Relaxed point defects in SiBeO3 (R-3c)

Each is one defect in a periodic cell, named by the atoms that it adds and removes. Nearby atoms may have rearranged, and its site needn't be the most stable one. Unless it was free, the lattice is the bulk crystal's, which may come from another functional.

One interstitial Ni atom (Be24NiO72Si24, charge +2, atomic moments summing to 1.9 μB), loosely relaxed in r2SCAN:
121
Lattice="0 -5.1759 8.3696 8.9649 -2.588 4.1848 2.2412 6.4699 8.3696" pbc="T T T"
Si 2.231 -1.289 2.107
O 3.709 -1.376 3.117
O 1.582 0.008 3.144
Si 4.493 -2.572 4.213
Si 8.963 -2.584 4.198
Si 2.275 1.298 4.193
O 3.025 -2.65 5.22
O 7.498 -2.643 5.222
O 0.681 -1.289 5.221
O 5.155 -1.287 5.219
O 3.046 0.058 5.226
O 2.937 2.597 5.237
Be 2.243 -1.296 5.258
Be 6.714 -1.29 5.314
Si 2.256 -3.876 6.291
Si 4.437 -0.046 6.306
Si 2.24 3.892 6.292
O 3.712 -3.951 7.319
O 8.189 -3.947 7.317
O 1.581 -2.588 7.317
O 6.053 -2.614 7.325
O 3.685 -1.253 7.322
O 8.193 -1.227 7.317
O 5.934 -0.158 7.26
O 1.47 -0.067 7.313
O 3.815 1.301 7.319
O 1.446 2.645 7.315
O 3.684 3.839 7.326
Be 4.482 -2.599 7.397
Be 8.982 -2.589 7.381
Be 2.243 1.292 7.351
Ni 6.733 1.299 8.201
Si 4.489 -5.177 8.384
Si 6.73 -1.361 8.363
Si 2.241 -1.29 8.378
Si 4.42 2.633 8.381
Be 6.731 -3.896 9.33
O 3.03 -5.24 9.416
O 7.512 -5.245 9.401
O 0.679 -3.875 9.415
Be 2.25 -3.886 9.397
O 5.164 -3.878 9.403
O 3.038 -2.534 9.407
O 7.524 -2.54 9.398
O 5.275 -1.358 9.406
O 9.763 -1.361 9.414
O 2.92 0.01 9.41
O 7.423 -0.018 9.45
O 5.254 1.36 9.446
O 9.76 1.361 9.412
O 3.006 2.534 9.41
O 5.151 3.893 9.408
O 3.029 5.245 9.418
Be 9.008 -0.005 9.533
O 7.519 2.544 9.456
Be 2.238 3.897 9.52
Be 4.469 -0.018 9.554
Be 6.709 3.912 9.575
Si 4.474 -2.59 10.453
Si 8.997 -2.584 10.45
Si 2.26 1.299 10.47
Si 6.735 1.313 10.656
O 8.178 -6.52 11.514
Be 4.464 -5.191 11.478
O 6.039 -5.18 11.469
Be 8.995 -5.194 11.464
O 3.737 -3.819 11.524
O 8.203 -3.835 11.467
O 1.513 -2.657 11.515
O 5.963 -2.639 11.469
O 3.833 -1.279 11.49
Be 6.739 -1.283 11.517
O 8.291 -1.302 11.514
O 1.494 0.071 11.506
O 5.948 0.062 11.528
O 3.729 1.229 11.503
O 8.206 1.232 11.542
O 6.044 2.609 11.536
O 10.532 2.604 11.508
O 3.693 3.944 11.506
O 8.177 3.941 11.494
Be 2.277 -1.289 11.583
Be 8.982 2.605 11.639
Be 4.468 2.598 11.665
Si 6.736 -3.888 12.325
Si 4.48 -0.002 12.585
Si 8.987 -0.021 12.589
Si 2.246 3.877 12.554
O 7.473 -5.061 13.632
O 9.761 -3.959 13.587
O 5.338 -3.935 13.644
O 7.384 -2.65 13.64
O 5.282 -1.221 13.592
O 9.751 -1.247 13.611
O 3.024 -0.064 13.598
O 7.509 -0.067 13.611
O 5.164 1.308 13.6
O 9.644 1.297 13.603
O 7.519 2.648 13.6
O 3.043 2.653 13.596
Be 4.501 -2.569 13.743
Be 8.982 -2.612 13.731
Be 2.269 1.301 13.698
Be 6.729 1.303 13.733
Be 6.732 -3.889 14.516
Si 8.972 2.583 14.646
Si 9.06 -5.198 14.674
Si 6.711 -1.225 14.677
O 8.397 -3.85 15.628
O 5.867 -2.457 15.628
O 8.191 -1.365 15.696
O 6.043 0.037 15.69
Be 8.975 0 15.717
O 10.54 0.004 15.684
O 3.69 1.366 15.693
O 8.184 1.35 15.689
Be 4.473 0.02 15.786
Si 9.049 -2.553 16.74
O 9.666 -1.283 17.783
O 7.52 0.059 17.783
Si 8.977 -0.013 18.817

One interstitial Ni atom (Be24NiO72Si24, charge +4), loosely relaxed in r2SCAN:
121
Lattice="0 -5.1759 8.3696 8.9649 -2.588 4.1848 2.2412 6.4699 8.3696" pbc="T T T"
Si 2.214 -1.292 2.097
O 3.719 -1.392 3.088
O 1.583 0.005 3.137
Si 4.481 -2.561 4.238
Si 2.25 1.299 4.179
O 7.485 -2.654 5.18
O 3.02 -2.639 5.225
O 0.672 -1.296 5.221
O 5.166 -1.266 5.243
Be 6.722 -1.29 5.175
O 3.03 0.065 5.212
O 2.926 2.609 5.199
Be 2.231 -1.289 5.262
Si 2.258 -3.874 6.294
Si 6.731 -3.877 6.272
Si 4.401 -0.005 6.285
Si 2.253 3.898 6.275
O 3.721 -3.961 7.303
O 8.181 -3.941 7.311
O 1.586 -2.586 7.319
O 6.047 -2.595 7.319
O 3.705 -1.231 7.316
O 8.186 -1.239 7.306
O 1.458 -0.069 7.321
O 5.986 -0.064 7.332
O 3.804 1.309 7.321
O 1.429 2.648 7.273
O 5.928 2.619 7.334
O 3.705 3.837 7.305
Be 4.475 -2.59 7.37
Be 8.986 -2.591 7.38
Be 2.229 1.292 7.357
Ni 6.73 1.295 8.307
Si 6.738 -1.39 8.353
Si 2.248 -1.29 8.379
Si 4.373 2.648 8.363
Be 6.735 -3.901 9.291
O 7.513 -5.251 9.393
O 3.032 -5.247 9.409
O 0.679 -3.891 9.401
Be 2.253 -3.888 9.383
O 5.17 -3.892 9.406
O 3.043 -2.535 9.395
O 7.522 -2.536 9.397
O 5.295 -1.365 9.413
O 9.751 -1.364 9.404
O 2.919 0.007 9.412
O 7.415 0.037 9.423
O 5.303 1.343 9.428
O 9.757 1.381 9.402
O 2.998 2.525 9.402
O 7.465 2.503 9.448
O 5.134 3.879 9.401
O 3.025 5.242 9.416
Be 2.24 3.897 9.586
Be 4.454 -0.07 9.692
Be 9.06 0.011 9.654
Be 6.662 3.951 9.699
Si 4.482 -2.605 10.433
Si 8.995 -2.589 10.438
Si 2.253 1.294 10.456
Si 6.738 1.328 10.775
Be 4.456 -5.19 11.417
Be 9 -5.189 11.426
O 8.179 -6.52 11.501
O 6.036 -5.202 11.476
O 3.734 -3.812 11.52
O 8.203 -3.831 11.47
O 1.482 -2.651 11.498
O 5.956 -2.652 11.486
O 3.852 -1.267 11.47
O 8.282 -1.271 11.474
O 5.951 0.049 11.543
O 1.485 0.054 11.487
O 3.76 1.218 11.458
O 10.553 2.609 11.49
O 3.679 3.948 11.501
O 8.157 3.921 11.471
Be 2.281 -1.304 11.574
Be 6.734 -1.305 11.556
O 8.222 1.248 11.555
O 6.024 2.622 11.558
Be 4.44 2.605 11.739
Be 9.014 2.622 11.737
Si 6.738 -3.909 12.311
Si 2.242 3.876 12.549
Si 4.487 0.003 12.609
Si 8.995 -0.003 12.597
Be 4.486 -2.581 13.544
O 7.468 -5.06 13.634
O 9.735 -3.965 13.613
O 7.396 -2.636 13.649
Be 8.996 -2.601 13.634
O 5.298 -1.248 13.613
O 9.754 -1.24 13.586
O 3.032 -0.059 13.586
O 7.519 -0.059 13.61
O 5.172 1.308 13.601
O 9.651 1.309 13.594
O 3.057 2.645 13.576
O 7.52 2.658 13.602
O 5.336 -3.933 13.652
Be 2.273 1.3 13.764
Be 6.733 1.311 13.839
Be 6.74 -3.869 14.514
Si 9.044 -5.241 14.649
Si 6.758 -1.228 14.663
O 8.281 -3.844 15.697
O 8.205 -1.365 15.703
O 6.056 0.01 15.678
Be 8.982 0.007 15.733
O 10.544 0.003 15.668
O 3.696 1.363 15.682
O 8.18 1.355 15.682
Be 4.49 0.017 15.779
Si 9.091 -2.528 16.731
Si 2.256 1.287 16.74
Si 6.731 1.283 16.752
O 9.666 -1.28 17.78
O 7.519 0.051 17.778
Si 8.978 -0.015 18.802

One interstitial Ni atom (Be24NiO72Si24), loosely relaxed in r2SCAN:
121
Lattice="0 -5.1759 8.3696 8.9649 -2.588 4.1848 2.2412 6.4699 8.3696" pbc="T T T"
Si 2.341 -1.277 2.091
O 3.722 -1.334 3.137
O 1.615 -0.033 3.122
Si 2.174 1.297 4.149
Si 4.479 -2.568 4.191
Be 2.224 -1.304 5.085
O 5.114 -1.255 5.121
O 7.447 -2.672 5.159
O 3.015 -2.63 5.215
O 0.686 -1.311 5.227
O 2.978 0.068 5.192
O 2.868 2.594 5.233
Be 6.667 -1.23 5.404
Si 4.389 0.031 6.215
Si 2.241 -3.83 6.263
Si 2.239 3.9 6.295
Be 9.13 -2.798 6.758
O 5.931 0.071 6.836
Be 6.781 1.404 6.897
O 8.36 -1.418 7.072
O 6.069 -2.634 7.246
O 8.163 -3.952 7.3
O 1.566 -2.577 7.326
O 3.73 -1.207 7.332
O 1.487 -0.053 7.325
O 3.782 1.322 7.304
O 1.382 2.643 7.279
O 5.924 2.677 7.317
O 3.686 -3.91 7.358
Be 2.23 1.323 7.418
O 3.666 3.849 7.363
Be 4.509 -2.552 7.662
Si 7.154 -1.745 8.146
Si 4.485 -5.174 8.371
Si 8.939 -5.162 8.395
Si 2.27 -1.273 8.366
Si 4.472 2.59 8.353
Ni 6.351 0.027 8.553
Be 2.264 -3.897 9.127
O 0.698 -3.856 9.308
Be 6.729 3.859 9.315
O 7.477 -5.262 9.397
O 3.029 -5.245 9.382
O 5.132 -3.842 9.36
O 2.983 -2.53 9.387
O 9.693 -1.371 9.403
O 2.877 0.02 9.432
O 5.241 1.385 9.447
O 9.762 1.359 9.42
O 2.996 2.521 9.408
O 5.157 3.893 9.412
O 7.547 -2.642 9.477
O 7.503 2.508 9.452
O 2.965 5.321 9.519
O 5.095 -1.379 9.582
Be 4.412 0.001 9.637
Be 2.257 3.882 9.596
Be 6.651 -3.965 9.802
Be 9.052 0.014 9.759
O 7.507 0.008 9.937
Si 4.405 -2.589 10.496
Si 9.031 -2.639 10.471
Si 2.193 1.277 10.488
Si 6.787 1.391 10.642
Be 6.756 -1.189 11.156
O 6.062 -5.108 11.392
O 5.979 -2.631 11.45
O 8.189 -6.548 11.453
O 3.661 -3.818 11.489
O 8.198 -3.828 11.505
O 1.46 -2.649 11.485
O 1.441 0.055 11.536
O 3.687 1.216 11.501
Be 4.446 2.589 11.522
O 6.022 2.631 11.548
O 10.54 2.6 11.515
O 3.689 3.955 11.484
O 8.17 3.951 11.5
O 8.313 -1.398 11.647
O 3.766 -1.317 11.628
O 5.909 0.119 11.591
Be 2.21 -1.288 11.699
O 8.209 1.32 11.682
Be 8.958 -5.197 11.769
Be 4.502 -5.134 11.751
Be 9.002 2.662 11.809
Si 6.704 -3.845 12.507
Si 4.485 0.016 12.597
Si 8.944 -0.004 12.624
O 5.171 -3.91 13.393
Be 8.919 -2.561 13.364
Be 4.428 -2.536 13.407
O 7.571 -5.126 13.474
O 9.736 -3.922 13.538
O 5.239 -1.215 13.633
O 9.735 -1.233 13.617
O 7.494 -0.073 13.637
O 3.017 -0.039 13.634
Be 2.223 1.314 13.633
O 5.146 1.32 13.635
O 9.661 1.286 13.62
O 7.482 2.645 13.615
O 3.031 2.654 13.574
O 7.35 -2.67 13.691
Be 6.705 1.283 13.651
Si 9.035 -5.151 14.602
Si 8.92 2.506 14.633
Si 6.699 -1.273 14.659
Be 4.479 0.007 15.64
O 8.315 -3.941 15.673
O 8.153 -1.384 15.723
O 6.038 0.015 15.69
O 10.519 0.01 15.695
O 8.161 1.321 15.684
O 3.706 1.368 15.699
Be 8.948 -0.032 15.902
Si 8.937 -2.633 16.746
O 9.625 -1.291 17.756
O 7.508 0.045 17.751
Si 8.953 -0.038 18.817
Si 11.183 -1.274 20.858

One interstitial Ni atom (Be24NiO72Si24, charge -2), loosely relaxed in r2SCAN:
121
Lattice="0 -5.1759 8.3696 8.9649 -2.588 4.1848 2.2412 6.4699 8.3696" pbc="T T T"
O 3.701 -1.358 3.108
O 1.603 -0.044 3.103
Be 4.516 0.003 3.466
Si 2.197 1.288 4.111
Be 2.258 -1.316 5.008
O 5.079 -1.256 5.061
O 3.008 0.055 5.14
O 7.425 -2.671 5.16
O 3.016 -2.646 5.169
O 0.725 -1.349 5.179
O 2.884 2.631 5.184
Be 6.592 -1.121 5.553
Si 2.277 -3.822 6.236
Si 4.382 -0.006 6.207
Si 6.648 -3.906 6.315
Si 2.246 3.949 6.282
Be 9.079 -2.73 6.831
O 5.934 -0.018 6.764
O 8.322 -1.346 7.101
O 3.751 1.344 7.214
O 8.205 -3.984 7.271
O 1.554 -2.594 7.311
O 6.104 -2.567 7.309
O 3.7 -1.211 7.306
O 1.507 -0.083 7.286
O 5.907 2.657 7.334
O 3.661 3.871 7.313
O 3.684 -3.885 7.381
Be 6.72 1.235 7.384
Be 2.215 1.303 7.451
Be 4.559 -2.468 7.821
Si 4.477 -5.162 8.35
Si 7.103 -1.467 8.267
Si 4.387 2.625 8.296
Si 2.245 -1.292 8.352
Ni 5.973 0.206 8.876
Be 2.248 -3.906 9.054
Be 6.732 3.846 9.212
O 0.683 -3.859 9.312
O 2.861 2.574 9.344
O 7.487 -5.267 9.371
O 3.029 -5.235 9.37
O 5.139 -3.842 9.363
O 7.6 -2.622 9.439
O 2.931 -2.549 9.388
O 9.791 -1.43 9.385
O 2.789 0.03 9.401
O 9.822 1.372 9.402
O 7.585 2.533 9.431
O 5.145 3.907 9.382
O 4.932 -1.411 9.493
O 4.887 1.546 9.486
O 2.971 5.332 9.486
Be 6.695 -3.926 9.734
Be 2.224 3.935 9.78
Be 4.228 -0.022 9.947
Be 9.311 -0.044 9.9
O 7.871 -0.14 10.176
Si 9.058 -2.69 10.421
Si 4.565 5.195 10.421
Si 4.407 -2.621 10.501
Si 2.135 1.277 10.473
Si 6.982 1.262 10.522
Be 4.568 2.461 10.991
Be 6.895 -1.197 11.189
O 8.198 -6.563 11.445
O 6.057 -5.122 11.397
O 8.188 -3.866 11.446
O 5.99 -2.622 11.401
O 10.323 0.048 11.404
O 3.689 1.156 11.444
O 3.696 3.886 11.376
O 3.662 -3.838 11.474
O 1.458 -2.646 11.472
O 1.439 0.043 11.531
O 6.088 2.54 11.482
O 10.541 2.611 11.514
O 8.176 3.952 11.489
O 3.765 -1.277 11.571
O 5.957 0.044 11.64
Be 8.937 -5.211 11.813
O 8.399 -1.543 11.781
Be 2.205 -1.302 11.756
O 8.221 1.371 11.789
Be 9.027 2.724 11.963
Si 6.702 -3.837 12.516
Si 6.707 3.865 12.508
Si 4.513 0.009 12.606
Si 2.266 3.852 12.551
Si 8.961 0.025 12.678
Be 8.858 -2.493 13.179
O 7.581 -5.122 13.439
O 5.166 -3.91 13.359
Be 6.73 1.287 13.359
O 9.694 -3.909 13.489
Be 4.446 -2.572 13.561
O 7.339 -2.637 13.642
O 9.716 -1.218 13.635
O 7.5 -0.069 13.644
O 3.035 -0.015 13.629
O 5.169 1.297 13.633
O 3.049 2.639 13.562
O 7.459 2.675 13.64
O 5.227 -1.229 13.659
Be 2.233 1.333 13.668
O 9.643 1.318 13.652
Si 9.008 -5.111 14.592
Si 6.73 -1.315 14.648
Be 4.506 0.027 15.555
O 8.309 -3.925 15.678
O 8.159 -1.375 15.727
O 6.05 -0.014 15.703
O 10.511 -0.004 15.695
O 8.164 1.347 15.709
O 3.722 1.374 15.69
Be 8.934 -0.008 16.011
Si 8.96 -2.634 16.725
O 9.644 -1.272 17.738
O 7.517 0.042 17.731
Si 8.95 -0.03 18.829
Si 11.189 -1.277 20.876

One interstitial Ni atom (Be24NiO72Si24, charge -4), loosely relaxed in r2SCAN:
121
Lattice="0 -5.1759 8.3696 8.9649 -2.588 4.1848 2.2412 6.4699 8.3696" pbc="T T T"
O 3.704 -1.393 3.109
O 1.556 -0.036 3.064
Be 4.517 0.017 3.561
Si 2.234 1.296 4.073
Be 2.222 -1.412 4.766
O 3.005 -0.042 4.995
O 5.095 -1.298 5.087
O 2.914 2.681 5.074
O 3.042 -2.703 5.19
O 0.704 -1.283 5.178
O 0.904 1.161 5.183
O 7.522 -2.658 5.253
Be 6.529 -1.269 5.905
Si 4.302 -0.075 6.144
Si 6.663 -3.891 6.317
Si 2.399 -3.84 6.339
Si 2.317 3.963 6.279
Be 8.973 -2.61 6.88
O 5.8 -0.011 6.889
O 3.665 1.306 6.881
O 6.048 -2.531 7.133
Be 6.736 1.298 7.185
O 8.173 -3.926 7.284
O 1.588 -2.611 7.332
O 3.641 -1.244 7.267
O 8.259 -1.204 7.252
O 1.424 -0.039 7.324
O 3.694 3.836 7.251
O 3.751 -3.879 7.446
Be 2.263 1.374 7.449
Be 4.665 -2.354 7.829
Si 8.937 -5.107 8.313
Si 2.215 -1.342 8.33
Si 4.526 -5.167 8.369
Si 7.286 -1.019 8.653
Ni 5.705 0.451 8.72
Si 4.463 2.258 8.872
O 2.722 2.556 8.986
Be 2.175 4.034 8.953
Be 2.222 -3.972 9.095
O 2.77 -0.032 9.296
O 9.936 1.473 9.314
O 7.613 2.609 9.346
O 3.055 -5.298 9.391
O 7.476 -5.208 9.354
O 0.665 -3.906 9.425
O 5.181 -3.881 9.376
O 2.908 -2.602 9.405
O 7.603 -2.487 9.431
O 4.916 -1.482 9.403
O 3.033 5.247 9.441
O 5.135 3.757 9.478
O 8.064 0.046 9.67
Be 6.718 -3.818 9.778
Be 9.524 0.021 9.812
Be 4.128 -0.254 10.079
Si 2.148 1.343 10.289
Si 6.939 1.284 10.291
Si 9.052 -2.618 10.403
O 3.958 1.489 10.356
Si 4.527 5.153 10.424
Si 4.399 -2.684 10.451
Be 9.038 -5.321 11.007
O 10.286 0.073 11.274
O 6.057 -5.199 11.417
O 3.661 -3.85 11.436
O 8.204 -3.893 11.372
O 5.957 -2.717 11.365
O 8.15 -6.556 11.498
O 1.465 -2.62 11.469
O 3.773 -1.119 11.477
O 1.543 0.126 11.472
O 8.201 3.894 11.48
O 8.298 -1.363 11.57
O 8.158 1.263 11.604
Be 4.462 2.431 11.554
O 6.072 2.488 11.576
O 3.736 3.941 11.567
O 5.944 0.009 11.748
O 10.54 2.537 11.651
Be 6.685 -1.395 11.785
Be 2.234 -1.288 11.872
Be 8.932 2.606 12.024
O 3.713 1.382 12.37
Si 8.93 -7.682 12.538
Si 6.722 -3.989 12.532
Si 6.738 3.851 12.497
Si 8.895 -0.009 12.571
Si 4.542 -0.003 12.79
Be 8.949 -2.601 13.12
Be 6.702 1.286 13.118
O 5.178 -3.986 13.333
Be 2.465 1.39 13.329
O 7.401 -2.595 13.406
O 9.703 -3.933 13.504
O 9.678 -1.235 13.526
O 9.606 1.3 13.535
O 7.564 2.625 13.494
O 7.507 -5.124 13.599
O 5.272 -1.287 13.647
O 7.511 -0.072 13.602
O 3.073 -0.037 13.778
O 2.917 2.859 13.829
O 5.336 1.231 13.914
Be 4.468 -2.709 14.181
Si 9.003 -5.096 14.575
Si 6.793 -1.303 14.599
O 6.058 -2.533 15.438
O 8.337 -3.85 15.637
O 8.25 -1.332 15.649
Be 4.515 -0.017 15.622
O 10.579 0.028 15.631
O 8.189 1.334 15.677
O 6.099 -0.12 15.831
O 3.749 1.402 15.79
Be 9.009 0.012 15.99
Si 9.028 -2.556 16.677
Be 6.688 -1.286 17.364
O 9.728 -1.223 17.683
O 7.55 0.024 17.731
Si 8.95 -0.085 18.832

One interstitial Ni atom (Be24NiO72Si24, charge -3, atomic moments summing to 0.8 μB), relaxed in r2SCAN:
121
Lattice="0 -5.1759 8.3696 8.9649 -2.588 4.1848 2.2412 6.4699 8.3696" pbc="T T T"
O 3.704 -1.356 3.095
O 1.575 -0.07 3.071
Be 4.536 -0.035 3.521
Si 2.208 1.198 4.082
O 5.081 -1.255 5.067
O 3.044 0.012 5.13
O 7.493 -2.669 5.187
O 0.722 -1.374 5.219
Be 2.252 -1.325 5.196
O 0.94 1.008 5.218
O 3.023 -2.627 5.26
O 2.861 2.557 5.278
Be 6.52 -1.271 5.842
Si 2.269 -3.838 6.236
Si 4.381 0.07 6.207
Si 2.305 3.975 6.353
Be 9.019 -2.736 6.801
O 5.893 0.009 6.823
O 6.027 -2.578 7.06
O 8.318 -1.317 7.16
O 1.378 2.626 7.2
O 8.186 -4.004 7.256
O 3.682 -3.895 7.347
O 1.554 -2.597 7.347
O 3.705 -1.204 7.339
O 1.481 -0.076 7.344
O 3.748 1.339 7.261
Be 6.714 1.227 7.419
O 5.945 2.652 7.37
O 3.673 3.892 7.383
Be 4.551 -2.536 7.459
Be 2.245 1.313 7.713
Si 4.463 -5.155 8.336
Si 4.437 2.622 8.278
Si 2.27 -1.296 8.383
Si 7.468 -1.151 8.594
Ni 5.883 0.042 8.866
Be 2.229 -3.909 9.088
O 0.672 -3.878 9.345
O 5.148 -3.78 9.332
O 10.043 1.458 9.291
O 2.779 2.55 9.303
O 3.032 -5.227 9.371
O 7.491 -5.227 9.358
Be 6.712 -3.857 9.399
O 2.931 -2.556 9.421
O 7.652 -2.593 9.443
O 2.764 0.072 9.382
O 7.678 2.57 9.363
O 5.172 3.903 9.413
Be 6.75 3.862 9.391
O 8.356 -0.024 9.475
O 4.832 1.577 9.497
O 2.972 5.296 9.473
Be 2.167 3.919 9.74
O 4.838 -1.231 9.783
Be 9.753 -0.114 9.86
Be 4.177 0.157 10.069
Si 7.238 1.079 10.081
Si 4.548 5.174 10.429
Si 6.701 -6.459 10.466
Si 9.05 -2.687 10.491
Si 4.365 -2.611 10.494
Si 2.108 1.305 10.455
Be 4.631 2.425 10.995
O 8.211 -6.56 11.425
O 6.059 -5.147 11.434
Be 6.622 -1.258 11.416
O 3.662 1.111 11.424
O 3.687 3.862 11.373
O 8.171 3.951 11.441
O 3.662 -3.867 11.477
O 8.202 -3.84 11.515
O 1.446 -2.69 11.515
O 5.917 -2.656 11.48
O 8.249 -1.346 11.526
O 1.439 0.067 11.483
O 10.5 2.609 11.521
O 8.227 1.231 11.553
O 6.032 2.576 11.636
Be 8.936 -5.204 11.803
O 3.685 -1.377 11.827
O 5.856 0.01 11.842
Be 8.91 2.64 11.917
Be 2.099 -1.332 12.005
Si 6.702 -3.894 12.541
Si 2.288 3.864 12.532
Si 6.689 3.877 12.514
Si 11.159 3.887 12.532
Si 8.859 -0.027 12.604
Si 4.442 -0.01 12.705
Be 6.539 1.302 12.82
Be 4.394 -2.521 13.282
O 5.147 -3.907 13.381
O 7.525 2.614 13.438
O 7.569 -5.14 13.501
Be 8.886 -2.62 13.51
O 9.725 -3.948 13.553
O 7.34 -2.608 13.603
O 9.668 -1.258 13.553
O 7.472 -0.063 13.6
O 9.589 1.297 13.574
O 3.041 2.651 13.56
O 3.065 0.047 13.748
O 5.119 1.308 13.664
O 5.18 -1.25 13.773
Be 2.217 1.386 13.827
Si 9.003 -5.139 14.606
Si 6.711 -1.272 14.64
Si 8.84 2.543 14.593
Be 4.518 0.05 15.515
O 8.321 -3.872 15.635
O 8.191 -1.335 15.662
O 6.05 0.003 15.71
O 10.492 0.009 15.657
O 3.706 1.389 15.724
O 8.154 1.367 15.696
Be 8.929 0.03 15.955
Si 9.013 -2.542 16.667
O 9.663 -1.22 17.719
O 7.523 0.068 17.725

One interstitial Ni atom (Be24NiO72Si24, charge -1, atomic moments summing to 0.9 μB), loosely relaxed in r2SCAN:
121
Lattice="0 -5.1759 8.3696 8.9649 -2.588 4.1848 2.2412 6.4699 8.3696" pbc="T T T"
Si 2.358 -1.262 2.08
O 3.722 -1.322 3.135
O 1.618 -0.038 3.118
Si 2.171 1.297 4.137
Si 4.474 -2.567 4.18
O 7.426 -2.71 5.11
Be 2.24 -1.307 5.074
O 5.098 -1.251 5.099
O 3.018 -2.63 5.209
O 0.708 -1.331 5.214
O 2.977 0.073 5.188
O 2.858 2.585 5.237
Be 6.627 -1.164 5.538
Si 2.249 -3.821 6.249
Si 4.384 0.023 6.214
Si 2.228 3.898 6.303
Be 9.138 -2.807 6.745
O 5.937 0.053 6.758
O 8.357 -1.444 6.989
O 6.104 -2.652 7.224
Be 6.753 1.295 7.23
O 8.195 -3.994 7.27
O 1.569 -2.58 7.316
O 3.732 -1.215 7.331
O 1.489 -0.058 7.312
O 3.78 1.322 7.295
O 1.391 2.646 7.281
O 5.931 2.662 7.337
O 3.689 -3.908 7.362
Be 2.225 1.321 7.398
O 3.672 3.845 7.352
Be 4.553 -2.554 7.721
Si 7.182 -1.709 8.162
Si 4.452 2.595 8.345
Si 4.485 -5.172 8.362
Si 8.961 -5.184 8.399
Si 2.279 -1.275 8.36
Ni 6.158 -0.025 8.629
Be 2.27 -3.894 9.073
Be 6.734 3.861 9.216
O 0.704 -3.847 9.266
O 5.133 -3.813 9.334
O 7.483 -5.281 9.38
O 3.037 -5.236 9.375
O 2.969 -2.529 9.388
O 9.692 -1.382 9.385
O 2.845 0.032 9.429
O 9.77 1.358 9.412
O 2.986 2.539 9.426
O 7.512 2.514 9.439
O 5.156 3.897 9.412
O 7.582 -2.707 9.466
O 5.189 1.437 9.494
O 2.977 5.334 9.515
O 5.002 -1.335 9.629
Be 9.039 0.011 9.704
Be 2.253 3.898 9.735
Be 6.656 -3.978 9.797
Be 4.351 0.066 9.811
O 7.551 0.047 10.012
Si 9.029 -2.661 10.455
Si 4.4 -2.584 10.508
Si 2.155 1.273 10.476
Si 6.846 1.412 10.658
Be 6.782 -1.156 11.119
Be 4.466 2.565 11.279
O 8.196 -6.559 11.44
O 6.07 -5.093 11.368
O 5.984 -2.615 11.428
O 3.651 -3.819 11.475
O 8.212 -3.83 11.513
O 1.448 -2.653 11.476
O 1.438 0.049 11.534
O 3.688 1.186 11.469
O 6.032 2.632 11.54
O 10.549 2.605 11.506
O 3.698 3.934 11.453
O 8.163 3.96 11.492
O 8.337 -1.413 11.649
O 5.905 0.126 11.6
Be 2.196 -1.296 11.687
O 3.751 -1.329 11.668
O 8.236 1.366 11.731
Be 8.953 -5.208 11.826
Be 4.522 -5.121 11.8
Be 9.031 2.722 11.959
Si 6.709 -3.825 12.52
Si 4.487 0.02 12.611
Si 8.951 0.013 12.622
O 5.152 -3.904 13.345
Be 8.908 -2.546 13.259
O 7.587 -5.125 13.441
Be 4.418 -2.532 13.398
O 9.734 -3.914 13.523
O 7.36 -2.63 13.638
O 5.234 -1.217 13.648
O 9.725 -1.228 13.609
O 7.495 -0.073 13.633
O 3.02 -0.033 13.645
O 5.15 1.311 13.646
Be 6.708 1.278 13.643
O 9.665 1.283 13.631
O 3.037 2.641 13.572
O 7.469 2.647 13.618
Be 2.221 1.313 13.673
Si 9.023 -5.145 14.578
Si 6.723 -1.311 14.637
Si 8.916 2.501 14.635
Be 4.49 0.001 15.585
O 8.321 -3.943 15.67
O 8.152 -1.388 15.731
O 6.048 -0.007 15.696
O 10.519 -0.004 15.691
O 8.161 1.316 15.686
O 3.721 1.367 15.692
Be 8.947 -0.034 15.967
Si 8.947 -2.638 16.743
O 9.625 -1.289 17.745
O 7.512 0.051 17.74
Si 8.952 -0.041 18.828
Si 11.194 -1.282 20.848
